Crystal record: CaAu2Al (P63/mmc)

This crystal was derived from MgAu2Al (P63/mmc; itself a constructed crystal) by replacing Mg by Ca.

Method
We optimised the atoms and lattice with plane-wave r2SCAN, keeping the symmetry. For comparison we relaxed it with the hybrid HSE06 and PBEsol.

Computing times, on virtual CPUs of a shared AMD EPYC server
Method | k-points | One run
r2SCAN | 10×10×5 | 38 s on 1 CPU
PBEsol | 10×10×5 | 33 s on 1 CPU
r2SCAN+SOC | 10×10×5 | 55 s on 2 CPUs
HSE06 | 8×8×4 | 53 s on 6 CPUs
HISS+SOC | 8×8×4 | 2.9 min on 16 CPUs
One run is the wall time to compute the 8-atom cell from scratch, at fixed geometry with those k-points, plus any analysis of its bands, orbitals and charges, which differs between methods.

The resistivity is only the part that phonons cause in a perfect, ordered crystal, by the Boltzmann equation with harmonic phonons and no thermal expansion. In tests, half of 74 compounds measured 1.1 to 2 times r2SCAN's value, or 1.2 to 2.1 times PBEsol's, in part from their defects. A quarter measured more, carbides often several times as much, and a few about a third less than was computed. Spin-orbit coupling is left out, and can matter with Au: in tests with Ta, W, Re, Ir and Pt, leaving it out put the resistivity 4 to 36% low. The mean over directions is the inverse of the mean conductivity, and is near a polycrystal's value. HSE06 tends to make a metal's bands too wide and its moments too large, so a GGA is often nearer to measurement.

Properties
Method | Formation energy (eV/atom) | Volume per atom (Å³) | Resistivity from phonons at 300 K (mean over directions), in μΩ cm | Bulk modulus (GPa)
r2SCAN | −0.708 | 20.82 | 14.3 | n/a
HSE06 | −0.653 | 21.02 | n/a | 60
PBEsol | −0.673 | 20.16 | 13.6 | 71

It has no band gap in r2SCAN. It has none in HSE06 or HISS+SOC either.

Stability
At 0 K, r2SCAN finds no imaginary vibration in a supercell of 256 atoms.

Structure
The crystal is hexagonal (P63/mmc). Its primitive cell in POSCAR format:
CaAu2Al
1.0
4.4636 0 0
-2.2318 3.8656 0
0 0 9.651
Ca Al Au
2 2 4
Direct
0.3333 0.6667 0.25
0.6667 0.3333 0.75
0 0 0
0 0 0.5
0.3333 0.6667 0.5719
0.6667 0.3333 0.4281
0.6667 0.3333 0.0719
0.3333 0.6667 0.9281